Relaxed point defects in Bi6WO12 (R-3)

Each is one defect in a periodic cell, named by the atoms that it adds and removes. Nearby atoms may have rearranged, and its site needn't be the most stable one. Unless it was free, the lattice is the bulk crystal's, which may come from another functional.

O in place of one W atom (Bi24O49W3, charge -7, atomic moments summing to 0.9 μB), loosely relaxed in r2SCAN+rVV10:
76
Lattice="-5.1788 -8.9699 0 5.1788 -8.9699 0 0 -5.98 12.4191" pbc="T T T"
Bi 0.762 -14.237 0.081
Bi -2.371 -11.485 0.063
Bi 1.63 -10.16 0.081
O -1.415 -13.441 0.55
O -0.656 -10.093 0.507
O 2.167 -12.373 0.573
O 2.879 -8.384 1.006
O -3.548 -7.237 0.995
O 0.716 -2.356 1.027
O 1.535 -6.128 2.049
O -0.696 -4.593 2.047
O -0.925 -7.289 2.072
O 0.484 -13.807 2.507
O -1.896 -11.462 2.53
O 1.394 -10.595 2.521
O 0.011 -17.952 2.69
Bi -1.644 -13.661 2.917
Bi 2.303 -12.529 2.933
Bi -0.655 -9.714 2.921
Bi 1.302 -16.255 3.144
W -0.013 -5.997 3.056
Bi -4.346 -10.931 3.176
Bi 3.086 -8.697 3.151
O -0.978 -15.781 3.764
O 3.807 -10.921 3.789
O -2.79 -9.186 3.762
O 0.613 -7.511 4.199
O -1.632 -5.788 4.215
O 0.982 -4.698 4.189
O -1.233 -13.035 5.062
O 1.528 -12.484 5.081
O -0.337 -10.367 5.061
O 1.196 -16.479 5.746
O -4.524 -10.727 5.781
O 3.303 -8.67 5.769
Bi -0.848 -15.705 6.086
W -0.011 -11.968 6.135
Bi 3.655 -10.826 6.097
Bi -2.822 -9.353 6.091
Bi 2.874 -14.566 6.23
Bi -3.698 -13.159 6.221
Bi 0.802 -8.168 6.224
O -3.312 -15.277 6.589
O 4.519 -13.172 6.598
O -1.231 -7.444 6.638
O 0.333 -13.52 7.17
O -1.547 -11.507 7.17
O 1.158 -10.865 7.15
O -1.073 -19.123 8.223
O 1.577 -18.254 8.196
O -0.498 -16.414 8.211
O -3.955 -13.507 8.902
O 0.616 -7.743 8.944
O 3.317 -14.607 8.986
W 0.017 -17.93 9.281
Bi -2.846 -15.356 9.258
Bi 4.363 -12.708 9.263
Bi 1.551 -10.096 9.324
Bi -1.541 -7.803 9.273
Bi 0.816 -14.179 9.377
Bi -2.326 -11.547 9.363
O -0.64 -10.15 9.642
O -1.252 -13.451 9.692
O 1.894 -12.255 9.667
O 0.559 -19.449 10.303
O -1.551 -17.64 10.35
O 1.089 -16.715 10.301
O -0.762 -21.842 11.376
O 3.771 -16.669 11.408
O -3.053 -15.339 11.372
O 1.41 -10.033 11.524
O 0.862 -14.018 11.568
O -2.192 -11.66 11.581
Bi -1.712 -13.751 12.271
Bi 2.39 -12.536 12.267
Bi -0.732 -9.639 12.272

Bi in place of one O atom (Bi25O47W4, charge +1), loosely relaxed in r2SCAN+rVV10:
76
Lattice="-5.1788 -8.9699 0 5.1788 -8.9699 0 0 -5.98 12.4191" pbc="T T T"
Bi 1.488 -10.314 0.007
Bi -2.304 -11.54 0.091
Bi 0.736 -14.216 0.158
O -1.303 -13.449 0.509
O 1.904 -12.372 0.468
O -0.611 -10.206 0.51
O 3.767 -8.324 1.005
O 0.346 -1.482 1.034
O -3.902 -7.815 1.061
O 1.527 -6.137 1.932
O -0.502 -4.318 2.005
O -1.112 -7.068 2.093
Bi 1.741 -8.351 2.466
O 0.512 -14.087 2.562
O -1.957 -11.729 2.603
O 1.225 -10.677 2.795
Bi -1.595 -13.813 3.036
Bi -0.882 -9.963 3.045
Bi 1.894 -16.099 3.107
Bi 2.223 -12.504 3.077
W -0.034 -5.715 3.114
Bi -4.501 -11.06 3.269
Bi -0.841 -17.36 3.506
O -2.988 -9.262 3.746
O 3.808 -11.327 4.003
O 0.601 -7.38 4.148
O 1.09 -4.666 4.145
O -1.522 -5.584 4.226
O -1.193 -13.161 5.17
O 1.474 -12.461 5.194
O -0.536 -10.49 5.173
O -1.508 -17.62 5.637
O 1.373 -16.358 5.729
O -4.505 -10.748 5.704
Bi 3.665 -10.859 6.114
Bi -2.872 -9.33 6.132
W -0.043 -11.995 6.235
Bi -0.66 -15.63 6.288
Bi 0.874 -8.07 6.264
Bi 2.92 -14.496 6.402
Bi -3.583 -13.104 6.36
O -3.136 -15.276 6.684
O 4.57 -13.051 6.708
O -1.132 -7.402 6.68
O 0.409 -13.585 7.32
O 0.996 -10.838 7.318
O -1.627 -11.713 7.359
O -1.149 -18.985 8.319
O 1.5 -18.226 8.253
O -0.466 -16.245 8.343
O -3.859 -13.421 8.716
O 0.687 -7.803 8.74
O 3.322 -14.557 8.769
Bi -2.839 -15.356 9.243
Bi 4.458 -12.725 9.191
Bi -1.458 -7.719 9.17
W -0.021 -17.95 9.34
Bi 1.508 -10.136 9.382
Bi 0.79 -14.155 9.472
Bi -2.281 -11.566 9.468
O 1.96 -12.262 9.807
O -0.665 -10.09 9.815
O -1.273 -13.46 9.905
O 0.435 -19.381 10.448
O -1.579 -17.467 10.432
O 1.155 -16.668 10.372
O -0.323 -22.286 11.259
O 4.124 -16.015 11.258
O -3.543 -15.279 11.333
O 1.255 -10.391 11.816
O 0.704 -13.77 11.91
O -1.861 -11.618 11.937
Bi 2.328 -12.269 12.148
Bi -0.818 -9.732 12.224
Bi -1.457 -13.734 12.34
W -5.136 -14.914 12.376

Bi in place of one O atom (Bi25O47W4, charge +3), loosely relaxed in r2SCAN+rVV10:
76
Lattice="-5.1788 -8.9699 0 5.1788 -8.9699 0 0 -5.98 12.4191" pbc="T T T"
Bi -2.237 -11.456 0.023
Bi 1.534 -10.267 0.1
Bi 0.937 -14.259 0.265
O -1.136 -13.344 0.495
O 1.986 -12.36 0.497
O -0.611 -10.067 0.468
O 3.567 -8.754 1.032
O -4.053 -7.871 1.123
O 0.541 -1.566 1.086
O -1.044 -7.1 2.061
O 1.62 -6.252 2.097
O -0.43 -4.39 2.087
O -1.91 -11.491 2.481
O 1.302 -10.516 2.495
O 0.74 -13.837 2.583
Bi -1.414 -13.545 2.721
Bi -0.712 -9.719 3.032
Bi 2.905 -8.693 3.039
Bi 2.374 -12.404 3.054
Bi -4.373 -11.192 3.219
W 0.001 -5.947 3.151
Bi 1.49 -16.259 3.257
O -0.609 -16.292 3.463
O 3.922 -10.486 3.677
O -3.18 -9.366 3.725
O 0.488 -7.476 4.231
O -1.524 -5.557 4.239
O 1.101 -4.74 4.283
Bi -2.018 -15.262 5.148
O -1.068 -13.091 5.131
O -0.397 -10.426 5.128
O 1.622 -12.362 5.162
O -4.588 -10.825 5.735
O 1.217 -16.594 5.829
O -1.839 -17.472 6.115
Bi -2.825 -9.506 6.098
Bi 3.581 -10.73 6.159
Bi 2.848 -14.531 6.326
W 0.045 -12.001 6.25
Bi -3.893 -12.975 6.415
Bi 0.622 -8.248 6.353
O 4.363 -13.01 6.808
O -1.366 -7.542 6.767
O 1.562 -6.262 6.758
Bi -0.354 -16.262 7.185
O -1.472 -11.61 7.339
O 1.153 -10.767 7.295
O 0.559 -13.471 7.358
O -1.028 -19.193 8.291
O 1.575 -18.433 8.263
O 3.224 -14.632 8.837
O -3.981 -13.456 8.85
O 0.618 -7.84 8.815
Bi -3.009 -15.322 9.157
Bi -1.547 -7.793 9.246
Bi 4.316 -12.806 9.312
Bi 1.521 -10.144 9.423
W 0.129 -18.255 9.495
Bi -2.196 -11.578 9.459
Bi 0.824 -14.061 9.562
O -1.264 -13.484 9.891
O 1.921 -12.278 9.886
O -0.605 -10.142 9.863
O -1.434 -17.554 10.303
O 1.146 -16.887 10.314
O 0.519 -19.701 10.493
O 4.146 -16.18 11.34
O -3.594 -15.335 11.295
O -0.445 -22.431 11.411
O 0.681 -13.73 11.94
O 1.341 -10.434 11.927
O -1.883 -11.614 11.95
W -5.137 -15.006 12.404
Bi -1.471 -13.742 12.359
Bi 2.289 -12.329 12.395
Bi -0.725 -9.766 12.35

Bi in place of one O atom (Bi25O47W4, charge +5), loosely relaxed in r2SCAN+rVV10:
76
Lattice="-5.1788 -8.9699 0 5.1788 -8.9699 0 0 -5.98 12.4191" pbc="T T T"
Bi 1.488 -10.182 0.022
W 5.152 -8.929 0.013
Bi 0.783 -14.131 0.079
Bi -2.261 -11.56 0.07
O -1.268 -13.463 0.616
O 1.864 -12.277 0.598
O -0.637 -10.152 0.582
O -4.022 -7.711 1.02
O 3.649 -8.5 1.112
O 0.461 -1.524 1.065
O -1.24 -7.138 2.017
O 1.431 -6.613 1.954
O -0.32 -4.451 2.003
O 0.771 -13.919 2.628
O -1.879 -11.754 2.658
O 1.275 -10.307 2.657
Bi -3.189 -7.049 2.921
Bi -1.37 -13.779 2.986
Bi 2.315 -12.272 2.978
Bi -4.371 -11.441 2.974
Bi -0.924 -9.826 2.975
Bi 2.334 -8.436 2.999
W 0.036 -5.934 3.138
O -3.265 -9.381 3.523
O 3.99 -10.621 3.558
O 0.447 -7.613 4.126
O -1.539 -5.642 4.141
O 1.167 -4.928 4.153
Bi -0.147 -17.733 4.318
O -1.141 -13.093 5.122
O 1.511 -12.29 5.086
O -0.464 -10.384 5.139
O 3.187 -8.693 5.608
O 0.44 -19.319 5.663
O 1.173 -16.509 5.723
W -0.032 -11.892 6.144
Bi 3.471 -10.829 6.261
Bi -2.786 -9.366 6.279
Bi -0.728 -15.384 6.417
Bi 2.924 -14.528 6.364
Bi -3.655 -13.139 6.384
Bi 0.832 -8.113 6.351
O 4.527 -13.053 6.592
O -3.186 -15.223 6.674
O -1.293 -7.508 6.686
O 0.361 -13.594 7.238
O -1.574 -11.547 7.288
O 1.121 -10.876 7.304
O -1.157 -18.994 8.246
O 1.547 -18.236 8.274
O -0.492 -16.235 8.337
O 3.334 -14.561 8.702
O -3.891 -13.425 8.679
O 0.631 -7.771 8.749
Bi 4.417 -12.737 9.23
Bi -1.495 -7.702 9.244
W -0.027 -17.917 9.338
Bi -2.92 -15.351 9.274
Bi 0.793 -14.137 9.447
Bi -2.277 -11.534 9.425
Bi 1.513 -10.157 9.438
O -1.262 -13.426 9.832
O 1.988 -12.281 9.839
O -0.658 -10.089 9.849
O 0.412 -19.397 10.398
O -1.592 -17.524 10.409
O 1.076 -16.702 10.386
O -0.475 -22.353 11.316
O 4.079 -16.063 11.36
O -3.627 -15.261 11.353
O 0.662 -13.817 11.837
O -1.934 -11.607 11.908
O 1.273 -10.451 11.858
Bi -1.514 -13.754 12.207
Bi 2.297 -12.372 12.207
Bi -0.791 -9.776 12.208

Bi in place of one O atom (Bi25O47W4, charge -1), loosely relaxed in r2SCAN+rVV10:
76
Lattice="-5.1788 -8.9699 0 5.1788 -8.9699 0 0 -5.98 12.4191" pbc="T T T"
Bi 1.48 -10.291 0.118
Bi -2.335 -11.5 0.182
Bi 0.86 -14.255 0.423
O -0.653 -10.089 0.513
O 1.899 -12.382 0.593
O -1.223 -13.449 0.701
O -4.02 -8.088 0.868
O 3.624 -8.933 0.96
O 0.477 -1.77 0.993
O -0.997 -7.049 1.982
O 1.641 -6.131 2.054
O -0.46 -4.336 2.084
O 1.225 -10.503 2.54
O -1.931 -11.527 2.671
O 0.634 -13.735 2.788
Bi -1.548 -13.652 3.007
Bi 2.851 -8.599 3.041
O -0.61 -16.241 3.118
Bi 1.544 -16.138 3.086
Bi 2.319 -12.35 3.106
Bi -0.786 -9.709 3.08
W -0.007 -5.9 3.106
Bi -4.421 -11.149 3.231
O 3.85 -10.479 3.621
O -3.283 -9.256 3.655
O 0.492 -7.439 4.119
O -1.539 -5.542 4.189
O 1.109 -4.683 4.224
O 1.262 -15.981 5.187
O -0.921 -12.912 5.218
O 1.732 -12.113 5.238
O -0.35 -10.222 5.173
O 2.994 -8.613 5.407
Bi -1.296 -15.562 5.543
O -4.608 -10.807 5.619
Bi 3.55 -10.696 6.104
Bi -3.202 -9.141 6.136
Bi 2.751 -14.518 6.272
Bi -3.75 -13.021 6.316
W 0.031 -11.787 6.333
Bi 0.646 -8.166 6.253
O -1.421 -7.444 6.585
O -3.289 -15.203 6.675
O 4.504 -13.07 6.733
O 1.218 -10.453 7.28
O -1.454 -11.401 7.376
O 0.661 -13.073 7.525
Bi 0.192 -16.356 7.815
O -1.166 -19.301 8.451
O 1.525 -18.918 8.523
O 0.538 -7.737 8.679
O 3.215 -14.675 8.814
O -3.861 -13.475 8.782
Bi -2.923 -15.373 9.121
Bi 4.382 -12.883 9.174
Bi -1.573 -7.839 9.162
Bi 1.541 -10.049 9.439
Bi -2.256 -11.599 9.495
Bi 0.905 -13.963 9.564
W 0.034 -18.479 9.662
O -1.258 -13.609 9.913
O 2.082 -12.12 9.907
O -0.609 -10.179 9.903
O -1.48 -17.795 10.549
O 1.127 -17.163 10.505
O 0.439 -19.991 10.665
O -3.595 -15.643 11.226
O 4.677 -13.72 11.225
O -1.114 -7.456 11.246
O 0.672 -13.67 12.041
O -2.009 -11.651 11.973
O 1.33 -10.407 11.971
Bi -1.486 -13.773 12.31
Bi -0.773 -9.753 12.325
W 0.01 -6.159 12.321
Bi 2.328 -12.277 12.381

Bi in place of one O atom (Bi25O47W4, charge -3), loosely relaxed in r2SCAN+rVV10:
76
Lattice="-5.1788 -8.9699 0 5.1788 -8.9699 0 0 -5.98 12.4191" pbc="T T T"
Bi 0.851 -14.19 0.113
Bi 1.563 -10.142 0.182
O -1.19 -13.353 0.539
O -0.598 -10.12 0.474
O 1.939 -12.301 0.618
O 3.801 -8.654 0.727
O 0.522 -1.662 0.82
O -3.804 -8.041 0.976
O 1.453 -5.825 1.871
O -1.091 -6.869 1.97
O -0.645 -4.093 2.017
O -2.459 -11.464 2.273
O 0.724 -14.306 2.676
O 0.1 -11.804 2.833
Bi -1.405 -13.39 2.919
Bi -0.985 -9.969 2.928
W -0.014 -5.745 2.997
Bi -1.118 -16.401 3.074
Bi 2.186 -12.649 3.08
Bi -4.613 -11.087 3.145
Bi 1.814 -16.286 3.187
Bi 1.992 -9.245 3.469
O -3.03 -9.47 3.818
O 3.478 -10.821 3.872
O -1.673 -5.435 4.143
O 0.935 -4.294 4.051
O 0.497 -7.043 4.158
O 1.479 -12.367 5.25
O -0.677 -10.453 5.179
O -1.139 -13.163 5.27
O 1.315 -16.335 5.55
O 0.527 -19.592 5.671
Bi -0.895 -15.682 6.037
Bi -2.9 -9.329 6.11
Bi -3.686 -13.037 6.22
Bi 3.609 -10.701 6.245
Bi 0.877 -8.114 6.236
Bi 2.852 -14.494 6.305
W -0.061 -11.935 6.252
O -3.293 -15.148 6.447
O -1.979 -17.533 6.469
O 4.534 -13.077 6.727
O -1.286 -7.393 6.653
O 1.022 -10.62 7.256
O -1.612 -11.626 7.357
O 0.507 -13.337 7.47
O 0.096 -16.531 8.197
O -0.88 -19.268 8.363
O 1.794 -18.574 8.378
O 0.768 -7.774 8.625
O -3.804 -13.444 8.665
O 3.28 -14.571 8.798
Bi -2.732 -15.318 9.053
Bi -1.426 -7.752 9.067
Bi 4.507 -12.734 9.171
W 0.178 -17.953 9.34
Bi 1.523 -10.131 9.345
Bi -2.305 -11.486 9.427
Bi 0.896 -14.134 9.457
O -0.599 -10.094 9.755
O -1.204 -13.531 9.923
O 1.963 -12.254 9.851
O -1.409 -17.493 10.257
O 0.592 -19.567 10.484
O 1.323 -16.901 10.476
O -3.327 -15.316 11.124
O -0.808 -7.175 11.058
O -0.125 -22.323 11.243
O 1.28 -10.396 11.845
O -1.889 -11.569 11.925
O 0.77 -13.743 11.995
W -5.031 -14.978 12.249
Bi -1.465 -13.719 12.226
Bi 2.34 -12.251 12.311
Bi -0.803 -9.651 12.276
Bi -2.319 -17.46 12.372

Bi in place of one O atom (Bi25O47W4, charge +2, atomic moments summing to 0.7 μB), loosely relaxed in r2SCAN+rVV10:
76
Lattice="-5.1788 -8.9699 0 5.1788 -8.9699 0 0 -5.98 12.4191" pbc="T T T"
Bi 1.481 -10.321 0.008
Bi 0.765 -14.211 0.143
Bi -2.287 -11.558 0.072
O -1.273 -13.464 0.549
O 1.934 -12.375 0.507
O -0.625 -10.209 0.511
O 3.733 -8.369 1.055
O -3.932 -7.758 1.054
O 0.398 -1.44 1.133
O 1.508 -6.142 1.94
O -0.47 -4.296 2.039
O -1.16 -7.041 2.108
Bi 1.64 -8.335 2.434
O 0.641 -14.017 2.598
O -1.982 -11.786 2.63
O 1.122 -10.702 2.739
Bi -1.5 -13.85 3.035
Bi -0.932 -9.988 3.038
Bi 1.883 -16.143 3.094
Bi 2.265 -12.426 3.068
W -0.051 -5.728 3.145
Bi -4.385 -11.236 3.232
Bi -0.954 -17.403 3.541
O -3.126 -9.358 3.666
O 3.832 -10.817 3.788
O 0.543 -7.377 4.152
O -1.555 -5.538 4.227
O 1.093 -4.677 4.172
O -1.146 -13.147 5.146
O 1.534 -12.417 5.19
O -0.522 -10.477 5.162
O -1.536 -17.591 5.688
O 1.343 -16.379 5.673
O -4.496 -10.801 5.685
Bi 3.696 -10.818 6.102
Bi -2.898 -9.339 6.11
W -0.014 -11.98 6.222
Bi -0.659 -15.6 6.307
Bi 0.857 -8.088 6.286
Bi 2.908 -14.494 6.422
Bi -3.577 -13.125 6.398
O -3.135 -15.286 6.701
O 4.569 -13.069 6.702
O -1.162 -7.417 6.694
O 0.436 -13.57 7.316
O 1.035 -10.821 7.3
O -1.589 -11.703 7.35
O 1.499 -18.225 8.217
O -1.125 -19.011 8.255
O -0.465 -16.251 8.345
O -3.86 -13.44 8.734
O 0.68 -7.802 8.738
O 3.323 -14.567 8.794
Bi 4.456 -12.738 9.204
Bi -1.461 -7.729 9.186
W -0.013 -17.959 9.323
Bi -2.845 -15.372 9.253
Bi 1.512 -10.136 9.37
Bi 0.79 -14.162 9.468
Bi -2.264 -11.564 9.455
O 1.958 -12.266 9.815
O -0.652 -10.095 9.827
O -1.271 -13.461 9.91
O 0.439 -19.39 10.429
O -1.584 -17.513 10.407
O 1.15 -16.707 10.366
O -0.351 -22.316 11.29
O 4.146 -16.053 11.309
O -3.554 -15.3 11.366
O 1.271 -10.398 11.819
O 0.702 -13.766 11.914
O -1.86 -11.613 11.935
Bi 2.332 -12.276 12.15
Bi -0.805 -9.74 12.234
Bi -1.462 -13.732 12.326
W -5.142 -14.919 12.409

Bi in place of one O atom (Bi25O47W4, charge +4, atomic moments summing to 0.8 μB), loosely relaxed in r2SCAN+rVV10:
76
Lattice="-5.1788 -8.9699 0 5.1788 -8.9699 0 0 -5.98 12.4191" pbc="T T T"
Bi 0.783 -14.174 0.107
Bi -2.297 -11.568 0.056
Bi 1.459 -10.258 0.064
O -1.268 -13.463 0.612
O 1.913 -12.345 0.575
O -0.65 -10.187 0.563
O -3.883 -7.74 0.987
O 3.815 -8.397 1.115
O 0.49 -1.525 1.067
O -1.175 -7.086 2.029
O 1.522 -6.362 1.952
O -0.353 -4.374 2.027
O 0.708 -13.975 2.626
O -1.966 -11.771 2.659
O 1.127 -10.63 2.732
Bi 2.142 -8.445 2.681
Bi -3.158 -7.123 2.938
Bi -1.435 -13.8 2.989
Bi 2.27 -12.392 3.039
Bi -4.408 -11.381 3.039
Bi -0.91 -9.913 2.984
W 0.036 -5.863 3.148
O 3.895 -10.567 3.502
O -3.291 -9.34 3.538
O 0.475 -7.517 4.113
Bi -0.384 -17.671 4.201
O -1.523 -5.601 4.173
O 1.154 -4.828 4.179
O -1.156 -13.098 5.139
O -0.474 -10.42 5.15
O 1.519 -12.395 5.162
O 0.387 -19.301 5.556
O 1.156 -16.46 5.67
O 3.316 -8.618 5.802
W -0.036 -11.916 6.17
Bi -2.885 -9.315 6.182
Bi 3.484 -10.804 6.273
Bi 0.828 -8.083 6.299
Bi -0.719 -15.415 6.438
Bi 2.914 -14.503 6.372
Bi -3.639 -13.111 6.385
O 4.53 -13.022 6.64
O -3.207 -15.195 6.662
O -1.293 -7.502 6.664
O 0.393 -13.605 7.282
O -1.552 -11.622 7.331
O 1.112 -10.838 7.289
O 1.498 -18.217 8.225
O -1.151 -19.049 8.275
O -0.49 -16.239 8.372
O 3.339 -14.565 8.724
O -3.873 -13.419 8.695
O 0.636 -7.764 8.718
Bi 4.44 -12.74 9.221
Bi -1.481 -7.715 9.223
Bi -2.898 -15.356 9.263
W -0.02 -17.939 9.351
Bi -2.262 -11.546 9.443
Bi 1.501 -10.147 9.412
Bi 0.804 -14.147 9.464
O 1.964 -12.271 9.811
O -0.663 -10.075 9.839
O -1.254 -13.44 9.856
O 0.429 -19.408 10.414
O -1.603 -17.539 10.397
O 1.092 -16.739 10.41
O -0.355 -22.368 11.283
O 4.132 -16.058 11.344
O -3.539 -15.32 11.358
O 1.269 -10.443 11.845
O 0.708 -13.815 11.881
O -1.907 -11.614 11.91
Bi -1.481 -13.753 12.242
Bi 2.313 -12.33 12.179
Bi -0.806 -9.763 12.239
W -5.138 -14.92 12.413

Bi in place of one O atom (Bi25O47W4, charge -2, atomic moments summing to 0.8 μB), loosely relaxed in r2SCAN+rVV10:
76
Lattice="-5.1788 -8.9699 0 5.1788 -8.9699 0 0 -5.98 12.4191" pbc="T T T"
Bi 0.841 -14.17 0.121
Bi 1.566 -10.146 0.131
O -1.2 -13.362 0.536
O -0.591 -10.137 0.495
O 1.943 -12.293 0.597
O 3.843 -8.603 0.788
O 0.545 -1.624 0.834
O -3.809 -7.977 0.964
O 1.434 -5.858 1.87
O -1.098 -6.91 1.998
O -0.658 -4.116 2.023
O -2.469 -11.513 2.292
O 0.762 -14.329 2.621
O 0.084 -11.837 2.833
Bi -1.085 -16.51 2.86
Bi -1.416 -13.411 2.927
Bi -0.973 -9.993 2.915
W -0.009 -5.744 3.004
Bi 2.186 -12.64 3.076
Bi -4.578 -11.096 3.17
Bi -3.336 -7.323 3.198
Bi 1.981 -9.251 3.514
O -3.025 -9.491 3.807
O 3.479 -10.825 3.94
O -1.713 -5.445 4.129
O 0.933 -4.311 4.052
O 0.49 -7.015 4.21
O -1.184 -13.127 5.247
O 1.47 -12.394 5.247
O -0.64 -10.447 5.181
O 1.31 -16.417 5.561
O 0.574 -19.677 5.692
Bi -0.765 -15.753 6.127
Bi -2.86 -9.386 6.115
Bi -3.647 -13.079 6.222
W -0.068 -11.948 6.239
Bi 3.64 -10.753 6.227
Bi 0.885 -8.101 6.241
O -1.875 -17.58 6.315
Bi 2.88 -14.512 6.301
O -3.205 -15.196 6.523
O 4.552 -13.14 6.71
O -1.268 -7.422 6.653
O 1.017 -10.68 7.28
O 0.422 -13.42 7.421
O -1.643 -11.607 7.351
O -0.053 -16.368 8.21
O -0.877 -19.155 8.355
O 1.762 -18.403 8.351
O -3.82 -13.446 8.677
O 0.765 -7.78 8.671
O 3.284 -14.562 8.796
Bi -2.747 -15.33 9.059
Bi -1.444 -7.746 9.092
Bi 4.493 -12.763 9.158
W 0.15 -17.916 9.335
Bi 0.858 -14.143 9.438
Bi -2.291 -11.505 9.43
Bi 1.513 -10.138 9.356
O 1.97 -12.253 9.847
O -0.613 -10.098 9.759
O -1.224 -13.461 9.925
O -1.42 -17.414 10.273
O 1.307 -16.729 10.418
O 0.586 -19.398 10.507
O -3.361 -15.314 11.139
O -0.891 -7.135 11.121
O -0.16 -22.317 11.216
O 1.273 -10.391 11.845
O -1.883 -11.564 11.932
O 0.758 -13.758 11.997
W -4.992 -14.977 12.236
Bi -1.451 -13.694 12.246
Bi 2.329 -12.257 12.271
Bi -0.808 -9.655 12.288
Bi -2.309 -17.48 12.384

Bi in place of one W atom (Bi25O48W3, charge -3), loosely relaxed in r2SCAN+rVV10:
76
Lattice="-5.1788 -8.9699 0 5.1788 -8.9699 0 0 -5.98 12.4191" pbc="T T T"
Bi 0.789 -14.203 0.108
Bi -2.336 -11.53 0.11
Bi 1.551 -10.159 0.115
O -1.31 -13.519 0.637
O 2.014 -12.304 0.622
O -0.696 -10.068 0.623
O 3.174 -8.552 1.105
O -3.817 -7.435 1.097
O 0.603 -1.958 1.11
O 1.541 -6.312 2.041
O -1.087 -7.166 2.079
O -0.503 -4.465 2.069
O 0.66 -13.796 2.645
O -1.937 -11.629 2.645
O 1.258 -10.461 2.613
Bi -1.508 -13.756 2.996
Bi 2.292 -12.364 2.99
Bi -0.805 -9.779 2.989
W -0.004 -5.983 3.101
Bi 1.558 -16.121 3.215
Bi -4.393 -11.224 3.224
Bi 2.836 -8.543 3.227
O -0.621 -16.15 3.565
O 3.914 -10.427 3.607
O -3.312 -9.327 3.556
O 0.449 -7.531 4.207
O -1.555 -5.59 4.22
O 1.143 -4.828 4.187
O -1.138 -13.095 5.14
O 1.547 -12.37 5.131
O -0.412 -10.412 5.132
O 1.257 -16.477 5.767
O -4.552 -10.782 5.794
O 3.283 -8.62 5.79
Bi -0.764 -15.762 6.115
Bi 3.657 -10.729 6.128
Bi -2.914 -9.397 6.11
W 0 -11.96 6.208
Bi 2.916 -14.523 6.304
Bi -3.658 -13.193 6.288
Bi 0.763 -8.159 6.299
O -3.283 -15.301 6.628
O 4.552 -13.139 6.622
O -1.256 -7.443 6.651
O 0.412 -13.507 7.284
O -1.546 -11.55 7.285
O 1.139 -10.825 7.276
O -1.141 -19.093 8.23
O 1.554 -18.33 8.197
O -0.45 -16.39 8.21
O -3.914 -13.494 8.812
O 3.313 -14.594 8.864
O 0.622 -7.771 8.855
Bi -2.834 -15.377 9.189
Bi 4.394 -12.696 9.19
Bi -1.557 -7.8 9.199
W 0.004 -17.938 9.315
Bi 0.807 -14.143 9.428
Bi -2.292 -11.559 9.427
Bi 1.509 -10.165 9.421
O -1.257 -13.46 9.804
O 1.938 -12.292 9.772
O -0.66 -10.125 9.772
O 0.507 -19.453 10.35
O 1.085 -16.752 10.338
O -1.543 -17.611 10.375
O -0.607 -21.955 11.306
O 3.813 -16.495 11.32
O -3.165 -15.369 11.313
O 0.698 -13.855 11.791
O -2.015 -11.618 11.793
O 1.31 -10.4 11.778
Bi -1.549 -13.764 12.3
Bi 2.336 -12.388 12.305
Bi -0.79 -9.72 12.308
Bi 0 -5.981 12.414

Bi in place of one W atom (Bi25O48W3, charge -1), relaxed in r2SCAN+rVV10:
76
Lattice="-5.1788 -8.9699 0 5.1788 -8.9699 0 0 -5.98 12.4191" pbc="T T T"
Bi 0.001 -0.002 -0.001
Bi 0.778 -14.156 0.099
Bi -2.298 -11.541 0.102
Bi 1.519 -10.182 0.097
O 1.938 -12.301 0.549
O -1.274 -13.464 0.577
O -0.665 -10.125 0.555
O 3.435 -8.535 1.117
O -3.914 -7.676 1.103
O 0.488 -1.741 1.113
O -1.113 -7.138 2.039
O 1.545 -6.352 2.016
O -0.452 -4.445 2.028
O 0.652 -13.798 2.633
O -1.932 -11.616 2.633
O 1.268 -10.465 2.604
Bi -1.507 -13.736 3.003
Bi 2.278 -12.369 2.995
Bi -0.786 -9.784 2.997
W 0 -5.981 3.092
Bi 1.535 -16.158 3.24
Bi -4.405 -11.181 3.248
Bi 2.88 -8.547 3.252
O -0.628 -16.124 3.632
O -3.282 -9.329 3.632
O 3.905 -10.444 3.661
O 0.448 -7.522 4.184
O -1.552 -5.596 4.189
O 1.125 -4.824 4.17
O -1.116 -13.119 5.139
O 1.553 -12.336 5.122
O -0.45 -10.421 5.129
O 1.27 -16.464 5.722
O -4.547 -10.796 5.748
O 3.273 -8.617 5.745
Bi -0.762 -15.757 6.117
Bi 3.657 -10.733 6.128
Bi -2.908 -9.398 6.116
W 0 -11.96 6.208
Bi 2.909 -14.523 6.3
Bi -3.656 -13.188 6.289
Bi 0.762 -8.162 6.299
O -3.272 -15.304 6.67
O 4.547 -13.125 6.669
O -1.27 -7.456 6.694
O 0.449 -13.499 7.287
O -1.552 -11.583 7.294
O 1.117 -10.801 7.277
O -1.127 -19.096 8.247
O 1.551 -18.326 8.228
O -0.447 -16.399 8.231
O 3.283 -14.592 8.786
O -3.906 -13.478 8.756
O 0.629 -7.797 8.784
Bi -2.879 -15.375 9.165
Bi 4.405 -12.741 9.168
Bi -1.533 -7.763 9.176
W 0 -17.939 9.323
Bi 0.786 -14.136 9.42
Bi -2.277 -11.551 9.423
Bi 1.508 -10.184 9.413
O -1.269 -13.456 9.811
O 1.932 -12.304 9.784
O -0.652 -10.122 9.785
O 0.452 -19.474 10.391
O -1.547 -17.568 10.4
O 1.112 -16.781 10.377
O -0.488 -22.184 11.303
O 3.921 -16.251 11.313
O -3.432 -15.385 11.3
O 1.275 -10.455 11.84
O 0.666 -13.796 11.86
O -1.941 -11.619 11.866
Bi -1.521 -13.738 12.319
Bi 2.297 -12.379 12.313
Bi -0.777 -9.764 12.317
